Relaxed point defects in GaSiAs (Cmc21)

Each is one defect in a periodic cell, named by the atoms that it adds and removes. Nearby atoms may have rearranged, and its site needn't be the most stable one. Unless it was free, the lattice is the bulk crystal's, which may come from another functional.

One interstitial H atom (As24Ga24HSi24, charge +1), loosely relaxed in r2SCAN+rVV10:
73
Lattice="-11.7857 0 0 -5.8928 -10.2102 0 0 0 12.9667" pbc="T T T"
Ga -15.801 -9.104 0.043
Si -11.852 -9.138 0.009
Si -5.873 -5.654 0.01
Ga -13.689 -5.647 0.014
Ga -9.891 -5.624 0.043
Si -11.76 -2.353 0.024
Ga -7.791 -2.241 0.007
Ga -4.017 -2.239 0.019
Ga -8.169 -9.284 0.181
Si -11.775 -9.147 2.362
Si -5.873 -5.723 2.361
Si -11.762 -2.345 2.374
As -15.747 -9.063 2.488
As -13.702 -5.658 2.471
As -9.856 -5.646 2.493
As -7.806 -2.254 2.467
As -3.959 -2.236 2.48
As -7.809 -9.057 2.553
Si -5.864 -7.881 3.234
Ga -3.973 -4.576 3.242
Si -5.892 -1.094 3.243
Ga -13.667 -7.984 3.255
Ga -9.9 -7.976 3.27
Ga -7.779 -4.579 3.258
Si -11.788 -4.503 3.252
Ga -9.869 -1.195 3.256
Ga -1.875 -1.206 3.286
Si -5.892 -7.868 5.595
Si -11.789 -4.476 5.607
Si -5.894 -1.068 5.599
As -13.696 -7.969 5.713
As -9.857 -7.962 5.729
As -7.809 -4.564 5.713
As -3.951 -4.549 5.702
As -9.85 -1.161 5.712
As -1.908 -1.165 5.74
Si -11.775 -9.124 6.485
Ga -15.772 -9.036 6.466
Ga -7.783 -9.028 6.488
Si -5.871 -5.7 6.456
Ga -13.681 -5.632 6.487
Ga -9.886 -5.628 6.494
Si -11.763 -2.319 6.485
Ga -7.783 -2.227 6.484
Ga -3.996 -2.223 6.49
Si -11.753 -9.146 8.842
Si -5.856 -5.698 8.805
Si -11.755 -2.345 8.84
As -15.709 -9.065 8.926
As -7.775 -9.036 8.971
As -13.693 -5.652 8.954
As -9.85 -5.645 8.961
As -7.801 -2.25 8.95
As -3.955 -2.223 8.955
Si -5.823 -7.866 9.63
Ga -13.653 -7.984 9.727
Ga -9.861 -7.987 9.714
Ga -7.772 -4.584 9.723
Ga -3.965 -4.561 9.715
Si -11.777 -4.501 9.728
Ga -9.87 -1.185 9.72
Ga -1.869 -1.17 9.702
Si -5.888 -1.092 9.726
Si -5.723 -7.759 11.981
Si -11.797 -4.502 12.085
Si -5.907 -1.08 12.08
H -7.152 -8.235 12.187
As -13.765 -7.98 12.194
As -9.961 -7.95 12.194
As -7.82 -4.578 12.188
As -3.949 -4.547 12.185
As -9.866 -1.19 12.189
As -1.906 -1.246 12.173

One interstitial H atom (As24Ga24HSi24, charge -1), loosely relaxed in r2SCAN+rVV10:
73
Lattice="-11.7857 0 0 -5.8928 -10.2102 0 0 0 12.9667" pbc="T T T"
Ga -9.822 -5.652 0.002
Ga -13.657 -5.635 0.007
Si -11.769 -2.319 0.007
Si -11.76 -9.145 2.332
Si -5.876 -5.74 2.333
As -15.75 -9.054 2.446
Si -11.766 -2.33 2.358
As -7.805 -2.256 2.445
As -3.958 -2.249 2.441
As -7.81 -9.054 2.452
As -13.709 -5.666 2.47
As -9.854 -5.651 2.464
Ga -13.668 -8.003 3.233
Ga -9.877 -7.982 3.241
Si -5.888 -7.899 3.22
Ga -7.78 -4.587 3.241
Ga -3.989 -4.584 3.233
Si -11.785 -4.499 3.229
Ga -9.869 -1.18 3.234
Ga -1.888 -1.177 3.24
Si -5.884 -1.096 3.213
Si -5.897 -7.876 5.577
Si -11.771 -4.488 5.583
Si -5.894 -1.073 5.573
As -13.701 -7.984 5.692
As -9.859 -7.949 5.702
As -7.814 -4.57 5.701
As -3.965 -4.559 5.694
As -9.853 -1.157 5.696
As -1.918 -1.16 5.699
Si -11.768 -9.127 6.464
Ga -15.784 -9.036 6.48
Ga -7.793 -9.025 6.475
Si -5.888 -5.718 6.463
Ga -13.678 -5.638 6.456
Si -11.776 -2.323 6.453
Ga -7.783 -2.228 6.475
Ga -3.997 -2.226 6.481
Ga -9.885 -5.624 6.565
Si -11.746 -9.137 8.822
Si -5.965 -5.737 8.815
Si -11.761 -2.277 8.799
As -15.76 -9.06 8.944
As -7.843 -9.007 8.933
As -13.815 -5.715 8.902
As -7.789 -2.256 8.939
As -3.95 -2.258 8.943
As -10.076 -5.501 9.002
Ga -13.672 -8.017 9.707
Ga -9.891 -7.856 9.66
Si -5.906 -7.893 9.693
Ga -7.903 -4.628 9.67
Ga -4.057 -4.612 9.679
Ga -9.857 -1.189 9.704
Si -5.868 -1.091 9.698
Ga -1.877 -1.134 9.688
Si -12.309 -4.224 9.934
H -13.558 -3.558 10.544
Si -5.885 -7.874 12.056
As -3.931 -4.569 12.149
Si -5.882 -1.075 12.059
As -13.687 -7.977 12.179
As -9.838 -7.968 12.153
As -7.775 -4.576 12.158
Si -11.733 -4.5 12.157
As -9.849 -1.171 12.176
As -1.892 -1.154 12.167
Si -11.752 -9.123 12.939
Ga -15.771 -9.043 12.941
Ga -7.775 -9.034 12.948
Si -5.851 -5.716 12.939
Ga -7.776 -2.239 12.94
Ga -3.969 -2.232 12.929

One interstitial H atom (As24Ga24HSi24, atomic moments summing to 0.6 μB), loosely relaxed in r2SCAN+rVV10:
73
Lattice="-11.7857 0 0 -5.8928 -10.2102 0 0 0 12.9667" pbc="T T T"
Ga -15.788 -9.034 0.013
Ga -7.792 -9.023 0.002
Ga -13.687 -5.635 0.003
Ga -9.883 -5.628 0.008
Si -11.777 -2.311 0.004
Ga -7.796 -2.225 0.005
Ga -4.008 -2.225 0.01
Si -11.764 -9.133 2.346
Si -5.866 -5.731 2.342
Si -11.737 -2.317 2.358
As -15.753 -9.047 2.473
As -7.805 -9.046 2.464
As -13.702 -5.647 2.463
As -9.842 -5.642 2.467
As -7.814 -2.242 2.467
As -3.962 -2.239 2.47
Ga -13.668 -7.987 3.244
Ga -9.871 -7.978 3.241
Si -5.886 -7.883 3.24
Ga -7.761 -4.575 3.249
Ga -3.979 -4.575 3.248
Si -11.769 -4.487 3.222
Ga -1.868 -1.173 3.235
Si -5.892 -1.08 3.232
Ga -9.857 -1.161 3.327
Si -5.894 -7.867 5.595
Si -11.783 -4.552 5.559
Si -5.968 -1.065 5.581
As -13.749 -8.029 5.701
As -9.872 -7.957 5.704
As -7.794 -4.558 5.711
As -3.95 -4.545 5.708
As -2.02 -1.097 5.678
As -10.002 -1.246 5.761
Ga -15.827 -9.126 6.471
Si -11.801 -9.127 6.483
Ga -7.799 -9.005 6.495
Ga -13.691 -5.699 6.465
Si -5.871 -5.714 6.483
Ga -9.88 -5.623 6.492
Ga -7.887 -2.195 6.467
Ga -4.074 -2.198 6.475
Si -12.369 -2.636 6.737
H -13.589 -3.308 7.356
Si -11.758 -9.133 8.838
Si -5.867 -5.732 8.836
As -15.734 -9.023 8.943
As -13.682 -5.643 8.936
Si -11.715 -2.298 8.923
As -7.779 -2.241 8.939
As -3.944 -2.231 8.94
As -7.799 -9.054 8.955
As -9.852 -5.627 8.955
Ga -13.652 -7.965 9.731
Ga -9.862 -7.969 9.718
Si -5.877 -7.89 9.723
Ga -7.764 -4.569 9.726
Ga -3.965 -4.572 9.706
Ga -9.807 -1.133 9.731
Si -5.865 -1.083 9.723
Si -11.772 -4.478 9.753
Ga -1.864 -1.177 9.767
Si -5.895 -7.873 12.078
Si -11.787 -4.478 12.101
Si -5.901 -1.065 12.078
As -13.705 -7.971 12.195
As -9.854 -7.956 12.185
As -7.804 -4.562 12.191
As -3.954 -4.551 12.178
As -9.852 -1.151 12.193
As -1.925 -1.154 12.222
Si -11.775 -9.116 12.959
Si -5.875 -5.712 12.953
